Relaxed structures: P-3m1 Pr2O2S(0001) on F-43m GaAs(111)A

4 cells of Pr2O2S(0001) on 4 of GaAs(111)A, with [2-1-10] along [10-1]; the film is strained by −0.1% and −0.1% in the plane and +0.1% along its normal. The learned potential PET-MAD placed the film on the substrate, for up to three pairs of terminations. DFT then relaxed up to 6 Å on each side of the interface, with the rest of the substrate held and the rest of the film rigid, and the same atoms of each slab alone.

The interface (28 As, 28 Ga, 24 O, 24 Pr and 12 S atoms), relaxed in r2SCAN+rVV10:
116
Lattice="7.9899 0 0 3.9949 6.9194 0 0 0 56" pbc="T T F"
Ga 7.99 0.002 6.81
As 4 2.304 7.676
As 7.991 2.205 8.1
As 5.91 5.815 8.091
As 10.081 5.816 8.097
Ga 3.998 0.146 8.759
Ga 2.131 3.383 8.753
Ga 5.864 3.388 8.758
Ga 0.01 0 9.319
As 5.997 3.462 11.286
As 9.984 3.462 11.282
As 7.992 6.913 11.286
As 0.001 0.001 11.621
Ga 1.998 1.153 12.174
Ga 5.992 1.153 12.174
Ga 3.995 4.613 12.174
Ga 7.99 4.613 12.174
As 1.998 1.153 14.621
As 5.992 1.153 14.621
As 3.995 4.613 14.621
As 7.99 4.613 14.621
Ga 3.995 2.307 15.436
Ga 7.99 2.307 15.436
Ga 5.992 5.766 15.436
Ga 9.987 5.766 15.436
As 3.995 2.307 17.883
As 7.99 2.307 17.883
As 5.992 5.766 17.883
As 9.987 5.766 17.883
Ga 0 0 18.698
Ga 3.995 0 18.698
Ga 1.998 3.46 18.698
Ga 5.992 3.46 18.698
As 0 0 21.145
As 3.995 0 21.145
As 1.998 3.46 21.145
As 5.992 3.46 21.145
Ga 1.998 1.153 21.96
Ga 5.992 1.153 21.96
Ga 3.995 4.613 21.96
Ga 7.99 4.613 21.96
As 1.987 1.146 24.401
As 6.012 1.151 24.4
As 4.003 4.629 24.4
As 8.003 4.62 24.424
Ga 3.998 2.307 25.139
Ga 7.995 2.314 25.249
Ga 6.002 5.765 25.249
Ga 10 5.772 25.258
As 3.991 2.302 27.595
As 7.987 2.059 27.687
As 5.778 5.885 27.687
As 10.258 5.921 27.695
Ga 6.106 3.524 28.139
Ga 9.875 3.544 28.137
Ga 8.008 6.777 28.137
O 4.008 0.013 30.143
O 2.017 3.461 30.143
O 5.991 3.457 30.144
O 0.015 0.006 30.498
Pr 4.003 2.309 30.763
Pr 8 2.262 30.782
Pr 5.962 5.793 30.783
Pr 10.044 5.796 30.785
S 2.045 1.178 32.71
S 5.966 1.178 32.71
S 4.006 4.574 32.71
S 8 4.616 32.692
Pr 0.009 0.002 34.628
Pr 4.004 0.003 34.631
Pr 2.007 3.462 34.631
Pr 6.001 3.462 34.631
O 4.005 2.309 35.257
O 8 2.309 35.257
O 6.002 5.769 35.257
O 9.997 5.769 35.257
O 0.01 0.003 37.033
O 4.005 0.003 37.033
O 2.007 3.462 37.033
O 6.002 3.462 37.033
Pr 4.005 2.309 37.657
Pr 8 2.309 37.657
Pr 6.002 5.769 37.657
Pr 9.997 5.769 37.657
S 2.007 1.156 39.581
S 6.002 1.156 39.581
S 4.005 4.616 39.581
S 8 4.616 39.581
Pr 0.01 0.003 41.506
Pr 4.005 0.003 41.506
Pr 2.007 3.462 41.506
Pr 6.002 3.462 41.506
O 4.005 2.309 42.13
O 8 2.309 42.13
O 6.002 5.769 42.13
O 9.997 5.769 42.13
O 0.01 0.003 43.906
O 4.005 0.003 43.906
O 2.007 3.462 43.906
O 6.002 3.462 43.906
Pr 3.999 2.312 44.557
Pr 7.994 2.312 44.557
Pr 5.996 5.772 44.557
Pr 9.991 5.772 44.557
S 2.003 1.155 46.527
S 5.998 1.155 46.527
S 4 4.615 46.527
S 7.995 4.615 46.527
Pr 0.004 0.005 48.51
Pr 3.999 0.005 48.51
Pr 2.002 3.465 48.51
Pr 5.997 3.465 48.51
O 4 2.312 49.096
O 7.995 2.312 49.096
O 5.997 5.772 49.096
O 9.992 5.772 49.096

The strained slab of P-3m1 Pr2O2S(0001) alone (24 O, 24 Pr and 12 S atoms), relaxed in r2SCAN+rVV10:
60
Lattice="7.9899 0 0 3.9949 6.9194 0 0 0 33.6" pbc="T T F"
O 2.005 3.457 7.388
O 6 3.457 7.388
O 4.003 6.917 7.388
O 7.998 6.917 7.388
Pr 4.004 2.305 7.984
Pr 7.999 2.305 7.984
Pr 6.001 5.764 7.984
Pr 9.996 5.764 7.984
S 2.006 1.151 9.921
S 6.001 1.151 9.921
S 4.003 4.61 9.921
S 7.998 4.61 9.921
Pr 2.005 3.457 11.847
Pr 6 3.457 11.847
Pr 4.003 6.916 11.847
Pr 7.997 6.916 11.847
O 4.004 2.304 12.475
O 7.998 2.304 12.475
O 6.001 5.764 12.475
O 9.996 5.764 12.475
O 2.006 3.457 14.251
O 6.001 3.457 14.251
O 4.003 6.917 14.251
O 7.998 6.917 14.251
Pr 4.004 2.304 14.874
Pr 7.998 2.304 14.874
Pr 6.001 5.764 14.874
Pr 9.996 5.764 14.874
S 2.006 1.151 16.799
S 6.001 1.151 16.799
S 4.003 4.611 16.799
S 7.998 4.611 16.799
Pr 2.006 3.457 18.724
Pr 6.001 3.457 18.724
Pr 4.003 6.917 18.724
Pr 7.998 6.917 18.724
O 4.004 2.304 19.348
O 7.998 2.304 19.348
O 6.001 5.764 19.348
O 9.996 5.764 19.348
O 2.006 3.457 21.124
O 6.001 3.457 21.124
O 4.003 6.917 21.124
O 7.998 6.917 21.124
Pr 3.997 2.307 21.775
Pr 7.992 2.307 21.775
Pr 5.995 5.766 21.775
Pr 9.99 5.766 21.775
S 2.001 1.15 23.745
S 5.996 1.15 23.745
S 3.999 4.609 23.745
S 7.994 4.609 23.745
Pr 0.003 0 25.727
Pr 3.998 0 25.727
Pr 2.001 3.46 25.727
Pr 5.995 3.46 25.727
O 3.999 2.307 26.314
O 7.994 2.307 26.314
O 5.996 5.767 26.314
O 9.991 5.767 26.314

The interface (28 As, 28 Ga, 24 O, 24 Pr and 12 S atoms), relaxed in r2SCAN+rVV10:
116
Lattice="7.9899 0 0 3.9949 6.9194 0 0 0 57.6" pbc="T T F"
As 4.051 2.331 7.293
As 7.944 2.33 7.295
As 5.997 5.704 7.29
Ga 0.418 0.232 8.392
Ga 3.59 0.231 8.389
Ga 2.004 2.982 8.389
Ga 5.997 3.459 8.37
As 5.994 3.458 10.824
As 9.989 3.481 10.798
As 8.008 6.909 10.802
As 11.969 6.908 10.801
Ga 1.998 1.155 11.626
Ga 5.993 1.17 11.622
Ga 4.011 4.605 11.623
Ga 7.975 4.605 11.622
As 1.998 1.153 14.08
As 5.992 1.153 14.08
As 3.995 4.613 14.08
As 7.99 4.613 14.08
Ga 3.995 2.307 14.895
Ga 7.99 2.307 14.895
Ga 5.992 5.766 14.895
Ga 9.987 5.766 14.895
As 3.995 2.307 17.342
As 7.99 2.307 17.342
As 5.992 5.766 17.342
As 9.987 5.766 17.342
Ga 0 0 18.157
Ga 3.995 0 18.157
Ga 1.998 3.46 18.157
Ga 5.992 3.46 18.157
As 0 0 20.604
As 3.995 0 20.604
As 1.998 3.46 20.604
As 5.992 3.46 20.604
Ga 1.998 1.153 21.419
Ga 5.992 1.153 21.419
Ga 3.995 4.613 21.419
Ga 7.99 4.613 21.419
As 1.998 1.153 23.865
As 5.992 1.153 23.865
As 3.995 4.613 23.865
As 7.99 4.613 23.865
Ga 7.982 2.312 24.577
Ga 4 2.311 24.687
Ga 5.99 5.76 24.696
Ga 10.006 5.755 24.789
As 7.708 2.474 26.941
As 4.083 2.354 27.147
As 5.968 5.687 27.163
As 10.119 5.69 27.393
Ga 8.022 6.896 27.445
Ga 0.186 0.262 27.828
Ga 1.885 3.158 27.812
Ga 5.959 3.491 28.566
As 8.842 1.812 29.727
O 1.921 1.182 31.168
O 3.784 4.725 31.332
O 5.762 1.162 31.394
O 7.86 4.793 31.399
Pr 5.866 3.525 31.774
Pr 7.737 0.046 31.942
Pr 9.815 3.643 31.944
Pr 3.855 0.072 32.006
S 7.825 2.39 33.824
S 3.811 2.415 33.852
S 9.826 5.849 33.89
S 5.797 5.855 33.851
Pr 1.821 1.243 35.768
Pr 5.816 1.251 35.778
Pr 3.824 4.699 35.78
Pr 7.807 4.699 35.778
O 3.819 0.09 36.405
O 7.814 0.09 36.405
O 5.816 3.55 36.405
O 9.812 3.55 36.405
O 1.822 1.244 38.181
O 5.817 1.244 38.181
O 3.819 4.703 38.181
O 7.814 4.703 38.181
Pr 3.819 0.09 38.805
Pr 7.814 0.09 38.805
Pr 5.816 3.55 38.805
Pr 9.812 3.55 38.805
S 3.819 2.397 40.729
S 7.814 2.397 40.729
S 5.817 5.856 40.729
S 9.812 5.856 40.729
Pr 1.822 1.244 42.654
Pr 5.817 1.244 42.654
Pr 3.819 4.703 42.654
Pr 7.814 4.703 42.654
O 3.819 0.09 43.278
O 7.814 0.09 43.278
O 5.816 3.55 43.278
O 9.812 3.55 43.278
O 1.822 1.244 45.054
O 5.817 1.244 45.054
O 3.819 4.703 45.054
O 7.814 4.703 45.054
Pr 3.813 0.093 45.706
Pr 7.808 0.093 45.706
Pr 5.81 3.553 45.706
Pr 9.805 3.553 45.706
S 3.815 2.396 47.675
S 7.809 2.396 47.675
S 5.812 5.855 47.675
S 9.807 5.855 47.675
Pr 1.816 1.246 49.658
Pr 5.811 1.246 49.658
Pr 3.814 4.706 49.658
Pr 7.808 4.706 49.658
O 3.814 0.093 50.244
O 7.809 0.093 50.244
O 5.812 3.553 50.244
O 9.807 3.553 50.244
